Relaxed structures: Fm-3m Rb2O(111) on I4/mmm Na2HgO2(110)

5 cells of Rb2O(111) on 3 of Na2HgO2(110), with [10-1] along [1-10]; the film is strained by −0.1% and −2.8% in the plane and +2.4% along its normal. The learned potential PET-MAD placed the film on the substrate, for up to three pairs of terminations. DFT then relaxed up to 6 Å on each side of the interface, with the rest of the substrate held and the rest of the film rigid, and the same atoms of each slab alone.

The interface (24 Hg, 48 Na, 73 O and 50 Rb atoms), relaxed in r2SCAN+rVV10:
195
Lattice="4.7362 0 0 -2.3681 19.9681 0 0 0 51.2" pbc="T T F"
Hg 2.376 -0.001 6.562
O 2.368 1.974 6.623
O 0.002 4.679 6.626
Hg 0.007 6.654 6.562
O 0 8.63 6.623
O 2.37 11.335 6.626
Hg 2.376 13.311 6.562
O 2.368 15.286 6.623
O 0.002 17.991 6.626
Na 0 2.398 6.676
Na 2.371 4.255 6.68
Na 2.368 9.054 6.676
Na 0.003 10.911 6.68
Na 0 15.71 6.676
Na 2.371 17.567 6.68
Hg 0.003 -0.001 9.028
O -0.001 1.984 9.031
Na 2.368 2.349 9.031
Na 0.001 4.306 9.03
O 2.369 4.67 9.035
Hg 2.371 6.655 9.028
O 2.367 8.64 9.031
Na 0 9.005 9.031
Na 2.369 10.962 9.03
O 0.001 11.326 9.035
Hg 0.003 13.311 9.028
O -0.001 15.296 9.031
Na 2.368 15.661 9.031
Na 0.001 17.618 9.03
O 2.369 17.982 9.035
Hg 2.368 0 11.407
O 2.368 1.995 11.407
Na 0 2.365 11.407
Na 2.368 4.291 11.407
O 0 4.661 11.407
Hg 0 6.656 11.407
O 0 8.651 11.407
Na 2.368 9.021 11.407
Na 0 10.947 11.407
O 2.368 11.317 11.407
Hg 2.368 13.312 11.407
O 2.368 15.307 11.407
Na 0 15.677 11.407
Na 2.368 17.603 11.407
O 0 17.973 11.407
Hg 0 0 13.775
O 0 1.995 13.775
Na 2.368 2.365 13.775
Na 0 4.291 13.775
O 2.368 4.661 13.775
Hg 2.368 6.656 13.775
O 2.368 8.651 13.775
Na 0 9.021 13.775
Na 2.368 10.947 13.775
O 0 11.317 13.775
Hg 0 13.312 13.775
O 0 15.307 13.775
Na 2.368 15.677 13.775
Na 0 17.603 13.775
O 2.368 17.973 13.775
Hg 2.368 0 16.143
O 2.368 1.995 16.143
Na 0 2.365 16.143
Na 2.368 4.291 16.143
O 0 4.661 16.143
Hg 0 6.656 16.143
O 0 8.651 16.143
Na 2.368 9.021 16.143
Na 0 10.947 16.143
O 2.368 11.317 16.143
Hg 2.368 13.312 16.143
O 2.368 15.307 16.143
Na 0 15.677 16.143
Na 2.368 17.603 16.143
O 0 17.973 16.143
Hg 0 0 18.511
O 0 1.995 18.511
Na 2.368 2.365 18.511
Na 0 4.291 18.511
O 2.368 4.661 18.511
Hg 2.368 6.656 18.511
O 2.368 8.651 18.511
Na 0 9.021 18.511
Na 2.368 10.947 18.511
O 0 11.317 18.511
Hg 0 13.312 18.511
O 0 15.307 18.511
Na 2.368 15.677 18.511
Na 0 17.603 18.511
O 2.368 17.973 18.511
Hg 2.372 0.008 20.92
O 2.327 1.991 20.929
Na -0.036 2.33 20.888
Na 2.346 4.328 20.883
O -0.021 4.658 20.921
Hg -0.004 6.641 20.9
O 0.01 8.624 20.888
Na 2.373 8.999 20.868
Na -0.027 10.97 20.854
O 2.334 11.339 20.879
Hg 2.371 13.321 20.881
O 2.41 15.304 20.902
Na 0.039 15.651 20.867
Na 2.415 17.634 20.881
O 0.051 17.994 20.91
Na 2.272 2.423 23.228
Na -0.053 4.272 23.232
Na 0.024 9.044 23.168
Na 2.301 10.957 23.182
Na 2.458 15.679 23.221
Na 0.114 17.553 23.194
O 2.404 8.693 23.329
O -0.088 11.311 23.273
Hg -0.02 13.287 23.293
O 0.092 15.264 23.31
O -0.102 1.966 23.394
O 2.326 4.727 23.367
Hg 2.396 6.712 23.355
O 2.485 17.968 23.363
Hg 2.37 19.949 23.409
Rb 3.488 9.843 26.248
Rb -1.342 17.818 26.323
Rb 3.702 1.953 26.372
Rb 1.238 5.759 26.421
Rb 1.111 13.956 26.469
O 3.537 7.212 27.509
O 1.201 11.23 27.532
O 1.234 19.249 27.502
O 1.209 3.25 27.607
O -1.296 15.237 27.584
Rb 1.259 0.567 28.409
Rb 1.156 8.561 28.384
Rb -1.201 12.51 28.423
Rb 3.567 4.565 28.517
Rb 1.091 16.61 28.492
Rb 3.537 7.293 30.42
Rb 1.176 11.257 30.426
Rb -1.227 15.237 30.432
Rb 1.213 19.282 30.435
Rb 1.184 3.258 30.454
O 1.176 0.624 31.444
O 3.544 4.618 31.444
O 1.176 8.612 31.444
O -1.192 12.605 31.444
O 1.176 16.599 31.444
Rb 3.545 1.953 32.432
Rb 1.176 5.946 32.432
Rb 3.545 9.94 32.432
Rb 1.176 13.933 32.432
Rb -1.192 17.927 32.432
Rb 1.177 0.628 34.408
Rb 3.546 4.621 34.408
Rb 1.178 8.615 34.408
Rb -1.191 12.609 34.408
Rb 1.178 16.602 34.408
O 3.544 1.956 35.407
O 1.176 5.949 35.407
O 3.544 9.943 35.407
O 1.176 13.937 35.407
O -1.192 17.93 35.407
Rb 1.176 3.284 36.394
Rb 3.545 7.277 36.394
Rb 1.176 11.271 36.394
Rb -1.192 15.265 36.394
Rb 1.177 19.258 36.394
Rb 3.546 1.959 38.371
Rb 1.178 5.952 38.371
Rb 3.546 9.946 38.371
Rb 1.177 13.94 38.371
Rb -1.191 17.933 38.371
O 1.176 3.287 39.369
O 3.545 7.28 39.369
O 1.176 11.274 39.369
O -1.192 15.268 39.369
O 1.176 19.261 39.369
Rb 1.178 0.637 40.377
Rb 3.546 4.63 40.377
Rb 1.178 8.624 40.377
Rb -1.19 12.618 40.377
Rb 1.178 16.611 40.377
Rb 1.183 3.339 42.375
Rb 3.551 7.333 42.375
Rb 1.183 11.326 42.375
Rb -1.185 15.32 42.375
Rb 1.183 19.314 42.375
O 1.177 0.661 43.345
O 3.545 4.654 43.345
O 1.177 8.648 43.345
O -1.192 12.642 43.345
O 1.177 16.635 43.345
Rb 3.549 2.025 44.54
Rb 1.181 6.019 44.54
Rb -1.187 10.012 44.54
Rb 1.181 14.006 44.54
Rb -1.187 17.999 44.54

The strained slab of Fm-3m Rb2O(111) alone (25 O and 50 Rb atoms), relaxed in r2SCAN+rVV10:
75
Lattice="4.7362 0 0 -2.3681 19.9681 0 0 0 32" pbc="T T F"
Rb 3.551 1.895 6.962
Rb 1.183 5.888 6.962
Rb 3.551 9.882 6.962
Rb 1.183 13.876 6.962
Rb -1.185 17.869 6.962
O 1.18 3.255 8.082
O 3.548 7.248 8.082
O 1.18 11.242 8.082
O -1.188 15.236 8.082
O 1.18 19.229 8.082
Rb 1.181 0.588 9.062
Rb 3.549 4.581 9.062
Rb 1.181 8.575 9.062
Rb -1.187 12.569 9.062
Rb 1.181 16.562 9.062
Rb 1.182 3.288 11.044
Rb 3.55 7.282 11.044
Rb 1.182 11.276 11.044
Rb -1.187 15.269 11.044
Rb 1.182 19.263 11.044
O 1.182 0.637 12.041
O 3.55 4.63 12.041
O 1.182 8.624 12.041
O -1.186 12.618 12.041
O 1.182 16.611 12.041
Rb 3.55 1.965 13.028
Rb 1.182 5.958 13.028
Rb 3.55 9.952 13.028
Rb 1.182 13.946 13.028
Rb -1.186 17.939 13.028
Rb 1.183 0.64 15.005
Rb 3.551 4.634 15.005
Rb 1.183 8.627 15.005
Rb -1.185 12.621 15.005
Rb 1.183 16.614 15.005
O 3.55 1.968 16.003
O 1.182 5.962 16.003
O 3.55 9.955 16.003
O 1.182 13.949 16.003
O -1.187 17.942 16.003
Rb 1.182 3.296 16.991
Rb 3.55 7.29 16.991
Rb 1.182 11.283 16.991
Rb -1.186 15.277 16.991
Rb 1.182 19.27 16.991
Rb 3.551 1.971 18.967
Rb 1.183 5.965 18.967
Rb 3.551 9.959 18.967
Rb 1.183 13.952 18.967
Rb -1.185 17.946 18.967
O 1.182 3.299 19.966
O 3.55 7.293 19.966
O 1.182 11.286 19.966
O -1.186 15.28 19.966
O 1.182 19.274 19.966
Rb 1.183 0.649 20.974
Rb 3.551 4.643 20.974
Rb 1.183 8.636 20.974
Rb -1.185 12.63 20.974
Rb 1.183 16.624 20.974
Rb 1.188 3.352 22.972
Rb 3.556 7.345 22.972
Rb 1.188 11.339 22.972
Rb -1.18 15.332 22.972
Rb 1.188 19.326 22.972
O 1.182 0.673 23.942
O 3.55 4.667 23.942
O 1.182 8.66 23.942
O -1.186 12.654 23.942
O 1.182 16.648 23.942
Rb 3.554 2.037 25.137
Rb 1.186 6.031 25.137
Rb -1.182 10.025 25.137
Rb 1.186 14.018 25.137
Rb -1.182 18.012 25.137
